Relaxed surfaces of MgCdSe2 (P-4m2)

Miller indices refer to the conventional cell with roughly a = 4.3 Å, c = 6.0 Å. A slab's termination, or an adsorbate's site, needn't be the most stable one. Unless it was free, the lattice is the bulk crystal's, which may come from another functional.

A (100) slab (4 Cd, 4 Mg and 8 Se atoms), relaxed in r2SCAN with the first 8 atoms held:
16
Lattice="4.2791 0 0 0 6.0136 0 0 0 29.3568" pbc="T T F"
Mg 0 0 11.469
Se 2.14 1.435 11.469
Cd 2.14 3.007 13.609
Se 0 4.578 13.609
Mg 0 0 15.748
Se 2.14 1.435 15.748
Cd 2.14 3.007 17.888
Se 0 4.578 17.888
Se 2.14 1.537 7.022
Mg 0 0.382 7.627
Cd 2.14 2.951 9.243
Se 0 4.544 9.355
Se 2.14 1.403 20.006
Mg 0 5.984 20.089
Cd 2.14 3.407 21.664
Se 0 4.684 22.288

A (112) slab (7 Cd, 7 Mg and 14 Se atoms), relaxed in r2SCAN:
28
Lattice="6.0515 0 0 0 8.5314 0 0 0 27.2733" pbc="T T F"
Se 1.515 8.477 7.025
Se 1.415 4.306 7.138
Cd 2.667 2.14 7.725
Mg 2.704 6.375 7.7
Cd 0.114 8.515 9.247
Mg 0.061 4.245 9.297
Se 4.618 6.344 9.345
Se 4.622 2.145 9.455
Se 1.577 4.179 11.424
Se 1.565 0.013 11.523
Mg 3.1 2.09 11.54
Cd 3.091 6.368 11.531
Se 4.628 2.038 13.598
Cd 0.107 4.212 13.637
Mg 0.082 8.478 13.637
Se 4.628 6.386 13.676
Cd 3.091 2.056 15.742
Mg 3.1 6.334 15.734
Se 1.577 4.245 15.85
Se 1.565 8.412 15.751
Se 4.622 6.279 17.818
Se 4.618 2.08 17.928
Mg 0.061 4.179 17.977
Cd 0.114 8.441 18.026
Cd 2.667 6.284 19.549
Mg 2.704 2.049 19.573
Se 1.415 4.118 20.135
Se 1.515 8.479 20.248

A (001) slab (6 Cd, 6 Mg and 12 Se atoms), relaxed in r2SCAN:
24
Lattice="6.0515 0 0 0 6.0515 0 0 0 32.4209" pbc="T T F"
Cd 3.026 0 8.5
Se 4.747 1.721 8.723
Se 1.305 4.331 8.723
Mg 0 0 10.191
Mg 3.026 3.026 10.191
Se 1.542 1.484 11.637
Se 4.51 4.568 11.637
Cd 0 3.026 13.155
Cd 3.026 0 13.254
Se 4.558 1.532 14.774
Se 1.494 4.519 14.774
Mg 0 0 16.21
Mg 3.026 3.026 16.21
Se 1.532 1.494 17.646
Se 4.519 4.558 17.646
Cd 0 3.026 19.167
Cd 3.026 0 19.266
Se 4.568 1.542 20.784
Se 1.484 4.51 20.784
Mg 0 0 22.23
Mg 3.026 3.026 22.23
Se 1.721 1.305 23.698
Se 4.331 4.747 23.698
Cd 0 3.026 23.921

A (113) slab (14 Cd, 14 Mg and 28 Se atoms), relaxed in r2SCAN with the first 22 atoms held:
56
Lattice="11.3012 0 0 -3.2405 11.6612 0 0 0 26.0777" pbc="T T F"
Se 8.014 0.657 10.893
Se 6.394 6.487 10.893
Cd 8.851 5.6 11.368
Cd 7.23 11.43 11.368
Se 0.816 1.797 11.842
Se -0.804 7.628 11.842
Mg 3.2 0.889 12.203
Mg 1.58 6.72 12.203
Se 4.774 2.897 12.564
Se 3.154 8.727 12.564
Cd 7.23 2.009 13.039
Cd 5.61 7.84 13.039
Se 8.877 4.037 13.513
Se 7.256 9.867 13.513
Mg -0.04 3.129 13.874
Mg -1.661 8.96 13.874
Se 1.533 5.137 14.235
Se -0.087 10.967 14.235
Cd 3.99 4.249 14.71
Cd 2.37 10.08 14.71
Se 7.256 0.446 15.184
Se 5.636 6.277 15.184
Se -0.215 8.52 7.3
Se 1.674 1.644 7.558
Se 3.893 9.235 8.322
Mg -1.098 10.878 8.277
Se 5.78 3.571 8.395
Cd 1.904 7.59 8.504
Cd 4.033 1.777 8.554
Se 9.698 4.444 9.136
Se 7.918 9.971 9.217
Mg 5.994 8.366 9.255
Mg 7.912 2.706 9.365
Cd -1.521 8.034 9.412
Cd 0.709 3.196 9.516
Se 2.293 5.447 10.055
Se 0.743 11.271 10.137
Mg 4.718 4.563 10.502
Mg 3.117 10.353 10.475
Mg 8.055 5.416 15.602
Mg 6.458 11.376 15.572
Se -1.712 7.463 15.941
Se 0.034 1.688 16.039
Cd 2.569 0.583 16.563
Cd 1.885 5.797 16.687
Mg 6.368 2.262 16.758
Mg 4.934 8.103 16.767
Se 2.47 8.428 16.831
Se 3.926 2.835 16.951
Cd 8.526 9.361 17.531
Cd -0.872 3.672 17.58
Se 7.873 4.01 17.706
Se 6.118 10.03 17.737
Mg 0.079 8.047 17.8
Se -0.673 10.408 18.524
Se 0.483 5.567 18.777
